Relaxed structures from a DFT study of an adatom of Ni on free-standing monolayer phosphorene

They can include metastable forms and reference structures, such as a clean host or a free molecule. Learned potentials proposed many of the starting structures, and made any amorphous part.

A slab (NiP144, charge -1, net moment 1 μB), relaxed in r2SCAN+rVV10:
145
Lattice="19.7268 0 0 0 27.5215 0 0 0 18" pbc="T T F"
P 0 27.137 7.421
P 0 22.407 7.469
P 1.646 25.656 7.481
P 18.082 25.656 7.483
P 1.646 2.713 7.632
P 4.928 2.722 7.624
P 8.219 2.724 7.629
P 11.508 2.724 7.63
P 14.799 2.721 7.625
P 18.081 2.713 7.632
P 0 4.177 7.648
P 3.285 4.19 7.645
P 6.572 4.19 7.649
P 9.864 4.193 7.649
P 13.155 4.19 7.649
P 16.442 4.19 7.645
P 1.688 20.993 7.591
P 18.038 20.993 7.591
P 3.274 22.53 7.634
P 16.452 22.53 7.635
P 4.938 25.648 7.573
P 8.222 25.644 7.61
P 11.506 25.644 7.611
P 14.789 25.647 7.573
P 3.293 27.118 7.556
P 6.583 27.119 7.59
P 9.864 27.114 7.607
P 13.144 27.118 7.589
P 16.434 27.117 7.555
P 1.643 7.299 7.684
P 4.93 7.3 7.687
P 8.218 7.301 7.689
P 11.509 7.301 7.689
P 14.797 7.3 7.687
P 18.084 7.299 7.685
P 0 8.767 7.695
P 3.286 8.767 7.697
P 6.574 8.769 7.7
P 9.864 8.768 7.701
P 13.153 8.769 7.7
P 16.441 8.767 7.697
P 1.644 11.88 7.706
P 4.933 11.881 7.711
P 8.22 11.881 7.716
P 11.507 11.881 7.716
P 14.794 11.881 7.711
P 18.083 11.88 7.706
P 0 13.348 7.704
P 3.288 13.348 7.707
P 6.576 13.349 7.715
P 13.151 13.349 7.715
P 16.438 13.348 7.707
P 9.864 13.35 7.716
P 1.649 16.456 7.684
P 4.939 16.458 7.699
P 8.221 16.47 7.707
P 11.506 16.47 7.707
P 14.788 16.458 7.699
P 18.078 16.456 7.684
P 0 17.921 7.66
P 3.295 17.923 7.675
P 6.575 17.936 7.691
P 9.864 17.938 7.699
P 13.152 17.936 7.692
P 16.432 17.923 7.676
P 4.927 21.071 7.662
P 8.218 21.06 7.669
P 11.51 21.06 7.67
P 14.8 21.071 7.664
P 6.576 22.531 7.65
P 9.864 22.526 7.652
P 13.151 22.531 7.651
P 0 23.253 9.548
P 0 0.347 9.575
P 1.506 24.836 9.594
P 18.221 24.837 9.596
P 3.286 0.374 9.671
P 6.573 0.405 9.69
P 9.863 0.411 9.703
P 13.154 0.405 9.69
P 16.441 0.374 9.67
P 1.637 1.832 9.709
P 18.09 1.832 9.709
P 4.917 1.858 9.704
P 8.215 1.876 9.713
P 11.512 1.875 9.713
P 14.81 1.858 9.705
P 0 18.772 9.744
P 1.64 20.243 9.715
P 18.087 20.243 9.716
P 3.251 23.426 9.717
P 6.559 23.385 9.73
P 9.863 23.378 9.734
P 13.168 23.386 9.731
P 16.476 23.426 9.718
P 8.215 24.845 9.715
P 11.512 24.845 9.715
P 4.919 24.862 9.68
P 14.808 24.862 9.682
P 0 4.98 9.754
P 3.286 4.982 9.753
P 6.573 4.985 9.755
P 9.864 4.987 9.755
P 13.154 4.985 9.755
P 16.442 4.982 9.753
P 1.642 6.451 9.772
P 4.928 6.453 9.773
P 8.217 6.454 9.774
P 11.51 6.454 9.774
P 14.799 6.453 9.774
P 18.085 6.451 9.773
P 0 9.582 9.796
P 3.286 9.581 9.797
P 6.574 9.582 9.799
P 9.863 9.58 9.8
P 13.153 9.582 9.8
P 16.441 9.581 9.798
P 8.219 11.05 9.807
P 11.508 11.05 9.807
P 1.643 11.052 9.802
P 4.929 11.051 9.804
P 14.798 11.051 9.805
P 18.084 11.052 9.802
P 0 14.181 9.797
P 3.285 14.181 9.8
P 6.576 14.178 9.808
P 9.863 14.182 9.808
P 13.151 14.178 9.808
P 16.442 14.181 9.8
P 4.932 15.647 9.798
P 14.795 15.647 9.799
P 1.642 15.652 9.788
P 8.218 15.65 9.804
P 11.509 15.65 9.804
P 18.085 15.652 9.789
P 3.284 18.776 9.761
P 6.569 18.784 9.777
P 9.863 18.784 9.785
P 13.157 18.784 9.778
P 16.442 18.776 9.762
P 4.923 20.252 9.76
P 8.216 20.252 9.769
P 11.511 20.252 9.769
P 14.804 20.251 9.762
Ni 0.001 26.034 10.579

A slab (NiP144, charge -1, net moment 1 μB), relaxed in HSE06:
145
Lattice="19.7035 0 0 0 27.4992 0 0 0 18" pbc="T T F"
P 1.702 25.601 7.277
P 18.003 25.602 7.278
P 0 22.382 7.364
P 0 17.891 7.543
P 1.688 20.963 7.477
P 4.938 21.018 7.535
P 14.766 21.018 7.535
P 18.016 20.963 7.476
P 3.292 22.481 7.54
P 6.567 22.503 7.539
P 9.852 22.502 7.549
P 13.137 22.503 7.539
P 16.412 22.481 7.54
P 6.569 8.761 7.65
P 13.134 8.761 7.649
P 1.642 11.852 7.625
P 4.926 11.856 7.622
P 8.211 11.86 7.62
P 11.493 11.86 7.62
P 14.778 11.856 7.622
P 18.062 11.852 7.625
P 0 13.32 7.609
P 3.282 13.322 7.609
P 6.567 13.326 7.608
P 9.852 13.329 7.607
P 13.136 13.326 7.608
P 16.422 13.322 7.609
P 1.648 16.427 7.566
P 4.932 16.43 7.576
P 8.212 16.435 7.579
P 11.491 16.435 7.579
P 14.772 16.43 7.576
P 18.056 16.427 7.566
P 3.29 17.897 7.555
P 6.57 17.903 7.563
P 9.852 17.906 7.564
P 13.133 17.903 7.563
P 16.414 17.897 7.554
P 8.209 21.035 7.55
P 11.495 21.035 7.55
P 8.206 25.639 7.576
P 11.497 25.639 7.575
P 4.893 25.695 7.573
P 14.811 25.695 7.572
P 6.571 27.117 7.617
P 9.852 27.106 7.607
P 13.133 27.117 7.616
P 3.239 27.155 7.592
P 16.465 27.155 7.592
P 4.91 2.709 7.699
P 8.203 2.714 7.681
P 11.5 2.714 7.681
P 14.793 2.709 7.699
P 0 4.208 7.746
P 3.265 4.173 7.726
P 6.554 4.174 7.696
P 9.852 4.176 7.687
P 13.149 4.174 7.696
P 16.438 4.174 7.726
P 1.641 7.268 7.699
P 4.929 7.288 7.662
P 8.208 7.289 7.66
P 11.495 7.289 7.66
P 14.774 7.288 7.662
P 18.062 7.268 7.698
P 0 8.736 7.68
P 3.277 8.744 7.668
P 16.427 8.744 7.667
P 9.852 8.755 7.652
P 0.001 26.924 7.716
P 1.604 2.71 7.796
P 18.1 2.71 7.795
P 1.574 24.799 9.334
P 18.13 24.8 9.336
P 0 23.283 9.38
P 0 18.739 9.606
P 3.284 18.745 9.621
P 6.569 18.741 9.633
P 9.852 18.747 9.634
P 13.135 18.741 9.633
P 16.42 18.745 9.621
P 1.637 20.211 9.576
P 4.928 20.212 9.615
P 8.208 20.213 9.628
P 11.496 20.213 9.628
P 14.775 20.212 9.615
P 18.066 20.211 9.576
P 3.256 23.326 9.613
P 6.547 23.332 9.613
P 9.852 23.318 9.626
P 13.158 23.332 9.613
P 16.448 23.327 9.613
P 4.899 24.794 9.619
P 8.204 24.783 9.635
P 11.5 24.784 9.635
P 14.805 24.795 9.619
P 3.19 0.425 9.734
P 6.567 0.378 9.707
P 9.852 0.391 9.7
P 13.137 0.378 9.707
P 16.514 0.425 9.734
P 4.909 1.819 9.748
P 14.794 1.819 9.748
P 8.205 1.854 9.74
P 11.499 1.854 9.74
P 4.931 6.491 9.745
P 8.21 6.48 9.743
P 11.494 6.48 9.742
P 14.773 6.491 9.744
P 0 9.591 9.745
P 3.286 9.591 9.735
P 6.57 9.593 9.722
P 9.852 9.593 9.721
P 13.134 9.593 9.721
P 16.417 9.591 9.735
P 1.643 11.059 9.715
P 4.927 11.061 9.709
P 8.211 11.062 9.706
P 11.493 11.062 9.706
P 14.777 11.061 9.708
P 18.06 11.059 9.714
P 0 14.168 9.676
P 3.283 14.167 9.677
P 6.569 14.165 9.678
P 9.852 14.165 9.677
P 13.135 14.165 9.678
P 16.421 14.167 9.677
P 1.642 15.637 9.655
P 4.927 15.634 9.662
P 8.21 15.634 9.664
P 11.493 15.634 9.664
P 14.777 15.634 9.662
P 18.062 15.637 9.655
P 0 5.028 9.823
P 3.3 5.013 9.8
P 6.566 5.014 9.764
P 9.852 5.012 9.755
P 13.138 5.014 9.764
P 16.404 5.013 9.8
P 1.658 6.486 9.795
P 18.045 6.487 9.794
P 1.761 2.115 9.944
P 17.942 2.114 9.943
Ni 0.005 26.489 9.963
P 0 1.06 10.723

A slab (NiP144, charge -2), relaxed in r2SCAN+rVV10:
145
Lattice="19.7268 0 0 0 27.5215 0 0 0 18" pbc="T T F"
P 0 22.406 7.522
P 1.715 25.614 7.46
P 18.013 25.614 7.461
P 1.691 20.987 7.611
P 18.036 20.987 7.61
P 6.58 8.772 7.748
P 13.148 8.772 7.748
P 1.642 11.871 7.717
P 4.931 11.874 7.719
P 8.223 11.872 7.723
P 11.505 11.872 7.723
P 14.796 11.874 7.719
P 18.085 11.871 7.717
P 0 13.34 7.708
P 3.286 13.339 7.71
P 6.578 13.339 7.71
P 9.864 13.343 7.713
P 13.15 13.339 7.71
P 16.441 13.339 7.71
P 1.649 16.447 7.673
P 4.937 16.449 7.681
P 8.228 16.446 7.686
P 11.499 16.446 7.686
P 14.79 16.449 7.681
P 18.077 16.447 7.673
P 0 17.911 7.662
P 3.293 17.918 7.675
P 6.583 17.914 7.677
P 9.863 17.925 7.68
P 13.144 17.914 7.677
P 16.433 17.918 7.675
P 4.948 21.042 7.655
P 14.779 21.042 7.656
P 8.224 21.06 7.681
P 11.503 21.06 7.681
P 3.297 22.506 7.686
P 6.578 22.522 7.685
P 9.863 22.534 7.69
P 13.149 22.522 7.685
P 16.43 22.506 7.686
P 4.899 25.723 7.723
P 8.222 25.673 7.719
P 11.505 25.673 7.719
P 14.828 25.723 7.724
P 3.245 27.185 7.741
P 16.482 27.186 7.742
P 1.617 2.737 7.839
P 4.918 2.719 7.798
P 8.217 2.717 7.796
P 11.51 2.717 7.796
P 14.81 2.719 7.799
P 18.11 2.737 7.839
P 0 4.225 7.808
P 3.28 4.197 7.797
P 6.568 4.179 7.796
P 9.864 4.183 7.793
P 13.159 4.179 7.797
P 16.447 4.197 7.798
P 1.642 7.296 7.768
P 4.935 7.304 7.754
P 8.219 7.298 7.761
P 11.508 7.298 7.761
P 14.792 7.304 7.754
P 18.085 7.296 7.768
P 0 8.764 7.758
P 3.284 8.765 7.751
P 9.864 8.764 7.751
P 16.443 8.765 7.751
P 6.579 27.142 7.765
P 9.864 27.148 7.757
P 13.149 27.142 7.766
P 0.001 26.944 7.885
P 1.584 24.811 9.536
P 18.143 24.811 9.537
P 0 23.297 9.563
P 0 18.755 9.75
P 1.644 20.221 9.723
P 18.082 20.221 9.723
P 3.289 9.605 9.846
P 6.574 9.605 9.841
P 9.864 9.605 9.843
P 13.153 9.605 9.842
P 16.438 9.605 9.846
P 1.645 11.073 9.828
P 4.931 11.074 9.827
P 8.219 11.072 9.829
P 11.508 11.072 9.829
P 14.796 11.074 9.827
P 18.082 11.073 9.828
P 0 14.181 9.802
P 3.288 14.18 9.802
P 6.575 14.176 9.802
P 9.863 14.176 9.807
P 13.152 14.175 9.802
P 16.439 14.18 9.802
P 1.645 15.648 9.781
P 4.934 15.646 9.786
P 8.219 15.643 9.791
P 11.508 15.643 9.791
P 14.793 15.646 9.786
P 18.082 15.648 9.781
P 3.294 18.754 9.764
P 6.574 18.755 9.77
P 9.863 18.755 9.773
P 13.153 18.755 9.77
P 16.433 18.754 9.764
P 4.936 20.227 9.754
P 8.217 20.222 9.772
P 11.509 20.221 9.772
P 14.791 20.227 9.754
P 3.284 23.31 9.78
P 9.864 23.34 9.788
P 16.443 23.311 9.781
P 6.556 23.361 9.782
P 13.171 23.361 9.782
P 4.902 24.813 9.784
P 8.216 24.808 9.795
P 11.511 24.808 9.796
P 14.825 24.813 9.785
P 3.2 0.436 9.892
P 6.568 0.41 9.87
P 9.864 0.412 9.867
P 13.159 0.41 9.87
P 16.527 0.436 9.892
P 4.906 1.852 9.881
P 8.214 1.881 9.886
P 11.513 1.881 9.887
P 14.821 1.852 9.882
P 3.295 5.034 9.893
P 6.569 5.028 9.882
P 9.864 5.024 9.88
P 13.158 5.028 9.883
P 16.432 5.034 9.894
P 0 5.052 9.913
P 1.655 6.508 9.886
P 4.933 6.504 9.859
P 8.219 6.491 9.865
P 11.509 6.491 9.865
P 14.795 6.504 9.86
P 18.072 6.508 9.886
P 0 9.607 9.854
P 1.726 2.096 10.005
P 18.001 2.096 10.005
Ni 0.001 26.366 10.03
P 0 0.865 10.54

A slab (NiP144, charge -2, net moment 2 μB), relaxed in r2SCAN+rVV10:
145
Lattice="19.7268 0 0 0 27.5215 0 0 0 18" pbc="T T F"
P 0 22.421 7.434
P 0 27.149 7.419
P 1.684 21.002 7.548
P 18.042 21.002 7.548
P 1.637 25.666 7.461
P 18.09 25.666 7.461
P 8.224 2.73 7.647
P 11.504 2.73 7.647
P 1.646 16.454 7.644
P 18.081 16.454 7.645
P 0 17.92 7.613
P 3.294 17.919 7.629
P 6.581 17.93 7.637
P 9.864 17.935 7.635
P 13.146 17.93 7.638
P 16.433 17.919 7.63
P 4.928 21.08 7.617
P 8.222 21.066 7.609
P 11.505 21.065 7.61
P 14.799 21.08 7.617
P 3.271 22.538 7.6
P 6.581 22.538 7.608
P 9.864 22.533 7.6
P 13.146 22.537 7.608
P 16.456 22.538 7.6
P 4.937 25.664 7.563
P 8.226 25.657 7.586
P 11.501 25.657 7.586
P 14.79 25.664 7.563
P 3.285 27.127 7.56
P 6.587 27.13 7.589
P 9.864 27.127 7.597
P 13.14 27.13 7.589
P 16.442 27.126 7.559
P 1.643 2.714 7.661
P 4.929 2.729 7.654
P 14.799 2.729 7.653
P 18.085 2.714 7.661
P 0 4.177 7.685
P 3.28 4.191 7.683
P 6.576 4.193 7.681
P 9.864 4.199 7.671
P 13.151 4.193 7.681
P 16.447 4.191 7.683
P 1.64 7.291 7.717
P 4.933 7.296 7.721
P 8.224 7.296 7.711
P 11.504 7.296 7.711
P 14.794 7.296 7.721
P 18.087 7.291 7.717
P 0 8.76 7.722
P 3.284 8.758 7.725
P 6.58 8.762 7.721
P 9.864 8.764 7.713
P 13.147 8.762 7.721
P 16.443 8.758 7.725
P 1.642 11.87 7.705
P 4.935 11.872 7.709
P 8.226 11.87 7.701
P 11.501 11.87 7.701
P 14.792 11.872 7.71
P 18.085 11.87 7.705
P 0 13.339 7.688
P 3.288 13.336 7.692
P 6.583 13.337 7.693
P 9.864 13.341 7.685
P 13.144 13.337 7.693
P 16.439 13.337 7.693
P 4.941 16.455 7.656
P 8.225 16.463 7.652
P 11.502 16.464 7.653
P 14.786 16.455 7.657
P 0 23.243 9.535
P 0 0.341 9.612
P 1.501 24.83 9.584
P 18.226 24.831 9.584
P 3.281 0.363 9.686
P 6.579 0.398 9.7
P 9.864 0.403 9.718
P 13.148 0.398 9.7
P 16.446 0.363 9.685
P 1.634 1.822 9.746
P 4.917 1.844 9.724
P 14.81 1.844 9.724
P 18.093 1.822 9.745
P 8.22 1.869 9.737
P 11.507 1.869 9.736
P 0 18.774 9.704
P 3.284 18.78 9.712
P 6.577 18.786 9.725
P 9.863 18.783 9.737
P 13.15 18.786 9.726
P 16.443 18.78 9.713
P 1.638 20.245 9.677
P 4.928 20.25 9.709
P 18.089 20.245 9.677
P 8.222 20.252 9.719
P 11.505 20.252 9.72
P 14.799 20.25 9.71
P 3.248 23.422 9.689
P 6.566 23.38 9.696
P 9.864 23.369 9.705
P 13.162 23.38 9.696
P 16.479 23.422 9.689
P 8.221 24.838 9.694
P 11.506 24.838 9.694
P 4.922 24.853 9.66
P 14.806 24.853 9.66
P 0 4.977 9.806
P 3.285 4.982 9.792
P 6.58 4.985 9.792
P 9.864 4.986 9.796
P 13.147 4.985 9.792
P 16.442 4.982 9.792
P 1.639 6.449 9.815
P 18.088 6.449 9.815
P 4.932 6.451 9.808
P 8.223 6.456 9.813
P 11.504 6.456 9.813
P 14.795 6.451 9.807
P 0 9.59 9.826
P 3.286 9.591 9.818
P 6.582 9.592 9.818
P 9.864 9.589 9.826
P 13.145 9.592 9.818
P 16.441 9.591 9.818
P 1.642 11.06 9.813
P 4.934 11.058 9.809
P 8.225 11.061 9.816
P 11.502 11.061 9.816
P 14.793 11.058 9.809
P 18.085 11.06 9.813
P 0 14.191 9.781
P 3.286 14.193 9.776
P 6.584 14.188 9.782
P 9.863 14.188 9.788
P 13.143 14.188 9.782
P 16.441 14.193 9.777
P 1.642 15.661 9.758
P 4.937 15.655 9.759
P 8.225 15.659 9.769
P 11.502 15.659 9.769
P 14.79 15.655 9.76
P 18.086 15.661 9.759
Ni 0 26.014 10.581

A slab (NiP144, charge -2), relaxed in HSE06:
145
Lattice="19.7035 0 0 0 27.4992 0 0 0 18" pbc="T T F"
P 1.695 25.607 7.336
P 18.009 25.608 7.336
P 0.001 22.443 7.395
P 1.644 16.441 7.529
P 4.928 16.429 7.529
P 8.214 16.413 7.528
P 11.491 16.414 7.528
P 14.777 16.429 7.528
P 18.061 16.441 7.528
P 0.001 17.909 7.506
P 3.291 17.906 7.508
P 6.575 17.892 7.507
P 9.852 17.886 7.502
P 13.13 17.891 7.507
P 16.413 17.906 7.508
P 1.677 21.003 7.452
P 4.948 20.98 7.463
P 8.208 21.022 7.488
P 11.497 21.022 7.488
P 14.758 20.982 7.464
P 18.028 21.003 7.452
P 3.317 22.481 7.518
P 6.562 22.483 7.482
P 9.853 22.487 7.489
P 13.143 22.483 7.482
P 16.389 22.482 7.517
P 8.207 25.651 7.548
P 11.497 25.651 7.548
P 6.569 8.761 7.647
P 13.135 8.761 7.647
P 1.64 11.85 7.605
P 4.923 11.853 7.602
P 8.209 11.852 7.601
P 11.495 11.852 7.601
P 14.781 11.852 7.602
P 18.064 11.85 7.605
P 0 13.321 7.58
P 3.281 13.32 7.58
P 6.566 13.32 7.577
P 9.852 13.32 7.579
P 13.138 13.32 7.577
P 16.424 13.32 7.579
P 4.885 25.687 7.577
P 14.819 25.689 7.576
P 6.56 27.115 7.617
P 9.852 27.117 7.597
P 13.144 27.115 7.616
P 3.24 27.152 7.61
P 16.465 27.154 7.609
P 4.909 2.716 7.701
P 8.204 2.718 7.684
P 11.5 2.718 7.684
P 14.794 2.716 7.702
P 0 4.227 7.739
P 3.269 4.186 7.726
P 6.556 4.179 7.702
P 9.852 4.179 7.695
P 13.148 4.179 7.702
P 16.434 4.187 7.726
P 1.641 7.269 7.694
P 4.929 7.288 7.661
P 8.208 7.289 7.662
P 11.495 7.29 7.662
P 14.774 7.288 7.66
P 18.062 7.269 7.694
P 0 8.737 7.673
P 3.277 8.745 7.661
P 16.427 8.745 7.66
P 9.852 8.755 7.65
P 1.603 2.729 7.781
P 18.099 2.729 7.78
P 0.001 26.955 7.759
P 0 23.299 9.43
P 1.505 24.891 9.417
P 18.198 24.89 9.417
P 1.641 20.237 9.544
P 18.064 20.236 9.544
P 0 14.181 9.642
P 3.282 14.179 9.642
P 6.566 14.171 9.642
P 9.852 14.161 9.646
P 13.139 14.171 9.641
P 16.423 14.179 9.641
P 1.642 15.65 9.618
P 4.927 15.643 9.618
P 8.213 15.633 9.619
P 11.492 15.633 9.619
P 14.777 15.643 9.618
P 18.062 15.65 9.618
P 6.567 18.733 9.573
P 9.852 18.734 9.568
P 13.138 18.733 9.573
P 0.001 18.764 9.567
P 3.282 18.76 9.57
P 16.422 18.76 9.57
P 4.936 20.217 9.553
P 8.21 20.198 9.564
P 11.495 20.198 9.564
P 14.769 20.216 9.553
P 3.258 23.292 9.581
P 6.542 23.312 9.559
P 9.853 23.299 9.564
P 13.163 23.312 9.559
P 16.446 23.294 9.58
P 4.888 24.753 9.607
P 8.202 24.754 9.588
P 11.503 24.755 9.588
P 14.816 24.755 9.606
P 3.181 0.436 9.746
P 6.56 0.379 9.707
P 9.852 0.389 9.693
P 13.144 0.379 9.706
P 16.522 0.435 9.745
P 4.906 1.827 9.75
P 14.798 1.826 9.75
P 8.202 1.85 9.74
P 11.502 1.85 9.74
P 4.928 6.495 9.746
P 8.209 6.485 9.746
P 11.494 6.485 9.746
P 14.775 6.496 9.745
P 0 9.599 9.736
P 3.286 9.599 9.726
P 6.568 9.602 9.715
P 9.852 9.602 9.716
P 13.136 9.601 9.715
P 16.418 9.598 9.726
P 1.643 11.067 9.698
P 4.925 11.07 9.693
P 8.21 11.07 9.691
P 11.494 11.07 9.691
P 14.779 11.07 9.693
P 18.061 11.066 9.698
P -0.001 5.036 9.825
P 3.298 5.016 9.804
P 6.565 5.02 9.769
P 9.852 5.018 9.762
P 13.139 5.02 9.768
P 16.406 5.017 9.804
P 1.658 6.493 9.793
P 18.045 6.494 9.793
P 1.746 2.132 9.935
P 17.956 2.131 9.933
Ni 0 26.499 9.894
P -0.001 1.039 10.664

A slab (NiP144, charge +2), relaxed in HSE06:
145
Lattice="19.7035 0 0 0 27.4992 0 0 0 18" pbc="T T F"
P 1.687 25.654 7.433
P 18.017 25.654 7.433
P 0 27.092 7.435
P 3.343 27.12 7.511
P 16.36 27.12 7.511
P 4.965 25.615 7.574
P 8.226 25.608 7.641
P 11.477 25.608 7.641
P 14.739 25.615 7.574
P 6.601 27.095 7.611
P 9.852 27.094 7.639
P 13.103 27.095 7.611
P 1.63 2.714 7.817
P 4.924 2.739 7.777
P 8.207 2.75 7.759
P 11.496 2.75 7.759
P 14.78 2.739 7.777
P 18.074 2.714 7.817
P 6.561 4.215 7.848
P 9.852 4.22 7.834
P 13.143 4.215 7.848
P 0 22.382 7.78
P 3.272 22.467 7.829
P 6.567 22.461 7.793
P 9.852 22.457 7.785
P 13.137 22.461 7.793
P 16.432 22.467 7.829
P 0 4.177 7.901
P 3.265 4.18 7.894
P 16.438 4.18 7.895
P 1.651 20.984 7.942
P 4.917 21.004 7.913
P 8.208 20.987 7.871
P 11.496 20.987 7.871
P 14.786 21.004 7.913
P 18.053 20.984 7.942
P 1.642 7.273 7.988
P 4.921 7.275 7.967
P 8.209 7.28 7.951
P 11.495 7.28 7.951
P 14.782 7.275 7.967
P 18.062 7.272 7.988
P 0 8.733 7.984
P 3.28 8.74 7.979
P 6.563 8.745 7.968
P 9.852 8.75 7.963
P 13.141 8.745 7.968
P 16.424 8.739 7.979
P 1.644 11.877 7.975
P 4.928 11.875 7.976
P 8.211 11.874 7.976
P 11.493 11.874 7.976
P 14.775 11.875 7.976
P 18.06 11.877 7.975
P 0 13.339 7.984
P 3.286 13.342 7.983
P 6.57 13.345 7.983
P 9.852 13.346 7.983
P 13.134 13.345 7.983
P 16.417 13.342 7.984
P 1.641 16.49 8.005
P 4.923 16.474 8.002
P 8.208 16.468 7.994
P 11.496 16.468 7.994
P 14.78 16.474 8.002
P 18.063 16.49 8.005
P 0 17.948 8.049
P 3.287 17.944 8.029
P 6.567 17.94 7.996
P 9.852 17.935 7.985
P 13.137 17.94 7.996
P 16.417 17.944 8.029
P 1.658 24.924 9.531
P 18.045 24.924 9.531
P 0 0.249 9.571
P 3.319 0.283 9.643
P 16.385 0.283 9.644
P 6.585 0.345 9.721
P 13.118 0.345 9.721
P 9.852 0.368 9.74
P 4.959 24.908 9.699
P 14.745 24.908 9.699
P 1.647 1.693 9.837
P 18.056 1.694 9.837
P 4.923 1.784 9.801
P 8.208 1.832 9.796
P 11.495 1.832 9.796
P 14.781 1.784 9.801
P 6.567 23.409 9.816
P 9.852 23.382 9.82
P 13.136 23.409 9.816
P 3.289 23.483 9.85
P 8.221 24.86 9.75
P 11.483 24.86 9.75
P 0 23.509 9.852
P 16.415 23.483 9.85
P 0 4.94 10.004
P 3.286 4.938 9.999
P 6.571 4.937 9.964
P 9.852 4.938 9.952
P 13.132 4.937 9.964
P 16.417 4.938 9.999
P 1.644 6.405 10.049
P 4.93 6.408 10.028
P 8.212 6.411 10.011
P 11.492 6.411 10.011
P 14.774 6.408 10.028
P 18.06 6.405 10.049
P 6.568 9.567 10.05
P 9.852 9.565 10.047
P 13.136 9.567 10.05
P 1.643 11.041 10.049
P 18.06 11.041 10.049
P 9.852 18.8 10.047
P 4.936 20.274 10.029
P 8.214 20.277 9.992
P 11.49 20.277 9.992
P 14.768 20.274 10.029
P 0 9.578 10.06
P 3.285 9.574 10.058
P 16.419 9.574 10.058
P 4.929 11.04 10.051
P 8.211 11.037 10.05
P 11.493 11.037 10.05
P 14.775 11.04 10.051
P 0 14.165 10.064
P 3.287 14.163 10.064
P 6.571 14.163 10.065
P 9.852 14.166 10.064
P 13.133 14.163 10.065
P 16.417 14.163 10.064
P 1.643 15.625 10.076
P 4.928 15.631 10.077
P 8.21 15.638 10.072
P 11.494 15.638 10.072
P 14.776 15.631 10.077
P 18.06 15.625 10.076
P 0 18.794 10.12
P 3.299 18.795 10.097
P 6.577 18.8 10.061
P 13.126 18.8 10.061
P 16.404 18.795 10.097
P 1.647 20.249 10.056
P 18.056 20.249 10.056
Ni 0 25.814 10.567

A slab (NiP144, charge +1, net moment 1 μB), relaxed in HSE06:
145
Lattice="19.7035 0 0 0 27.4992 0 0 0 18" pbc="T T F"
P 0 22.4 7.431
P 1.655 25.637 7.425
P 18.048 25.637 7.427
P 0 27.103 7.367
P 1.682 20.98 7.534
P 18.021 20.979 7.535
P 4.94 25.618 7.508
P 8.215 25.615 7.545
P 11.489 25.615 7.547
P 14.764 25.618 7.511
P 3.304 27.098 7.491
P 6.58 27.093 7.527
P 9.852 27.09 7.543
P 13.124 27.093 7.53
P 16.399 27.099 7.494
P 1.642 2.719 7.567
P 4.926 2.708 7.563
P 8.211 2.707 7.562
P 11.494 2.706 7.564
P 14.778 2.708 7.567
P 18.062 2.718 7.569
P 0 4.185 7.584
P 3.287 4.181 7.581
P 6.569 4.177 7.577
P 9.853 4.178 7.576
P 13.136 4.177 7.58
P 16.417 4.181 7.585
P 1.642 7.29 7.613
P 4.925 7.286 7.609
P 8.21 7.283 7.607
P 11.495 7.283 7.608
P 14.779 7.286 7.612
P 18.061 7.29 7.615
P 0 8.758 7.615
P 3.285 8.757 7.613
P 6.569 8.754 7.612
P 9.852 8.752 7.612
P 13.136 8.753 7.614
P 16.418 8.757 7.615
P 1.643 11.868 7.619
P 4.928 11.868 7.619
P 8.212 11.869 7.619
P 11.493 11.869 7.621
P 14.775 11.868 7.621
P 18.06 11.868 7.619
P 0 13.336 7.618
P 3.286 13.337 7.618
P 6.57 13.338 7.62
P 9.852 13.339 7.621
P 13.134 13.338 7.622
P 16.418 13.337 7.62
P 1.648 16.442 7.603
P 4.934 16.448 7.612
P 14.769 16.448 7.614
P 18.055 16.442 7.604
P 8.212 16.461 7.618
P 11.492 16.46 7.619
P 0 17.905 7.596
P 3.29 17.912 7.605
P 6.568 17.927 7.612
P 9.852 17.931 7.617
P 13.136 17.926 7.613
P 16.414 17.912 7.606
P 8.21 21.042 7.594
P 11.494 21.042 7.594
P 4.927 21.051 7.593
P 14.776 21.051 7.594
P 3.274 22.507 7.574
P 6.572 22.516 7.583
P 9.852 22.512 7.583
P 13.132 22.517 7.584
P 16.429 22.506 7.574
P 0.001 0.421 9.444
P 0 23.235 9.488
P 1.568 24.774 9.487
P 18.135 24.773 9.488
P 3.298 0.374 9.586
P 6.573 0.394 9.615
P 9.852 0.401 9.626
P 13.131 0.394 9.618
P 16.406 0.373 9.589
P 18.041 1.85 9.634
P 1.664 1.851 9.632
P 4.927 1.858 9.63
P 8.209 1.87 9.634
P 11.494 1.87 9.636
P 14.777 1.858 9.634
P 1.639 20.213 9.632
P 18.064 20.213 9.632
P 4.93 24.843 9.605
P 8.211 24.824 9.637
P 11.492 24.824 9.638
P 14.774 24.842 9.607
P 0.001 4.989 9.667
P 3.284 4.984 9.667
P 6.568 4.977 9.664
P 9.852 4.976 9.664
P 13.136 4.977 9.668
P 16.42 4.984 9.67
P 8.21 6.447 9.679
P 11.493 6.447 9.681
P 1.644 6.456 9.686
P 4.929 6.45 9.682
P 14.775 6.45 9.685
P 18.061 6.456 9.687
P 0 9.577 9.693
P 3.285 9.575 9.692
P 6.569 9.572 9.691
P 9.852 9.57 9.692
P 13.135 9.572 9.694
P 16.419 9.576 9.694
P 1.643 11.045 9.696
P 4.928 11.043 9.695
P 8.211 11.041 9.696
P 11.492 11.041 9.697
P 14.776 11.043 9.697
P 18.061 11.045 9.697
P 0 14.162 9.693
P 3.285 14.163 9.694
P 6.571 14.163 9.697
P 9.852 14.167 9.698
P 13.133 14.163 9.699
P 16.418 14.163 9.695
P 1.643 15.631 9.685
P 4.928 15.632 9.692
P 8.21 15.636 9.696
P 11.494 15.636 9.697
P 14.776 15.632 9.693
P 18.062 15.631 9.685
P 0 18.743 9.664
P 3.286 18.751 9.676
P 6.566 18.763 9.686
P 9.852 18.765 9.691
P 13.137 18.763 9.687
P 16.418 18.751 9.677
P 4.921 20.229 9.672
P 8.208 20.235 9.678
P 11.495 20.235 9.679
P 14.783 20.229 9.674
P 9.851 23.349 9.655
P 3.284 23.378 9.651
P 6.563 23.358 9.652
P 13.141 23.357 9.653
P 16.42 23.376 9.652
Ni 0 26.023 10.633
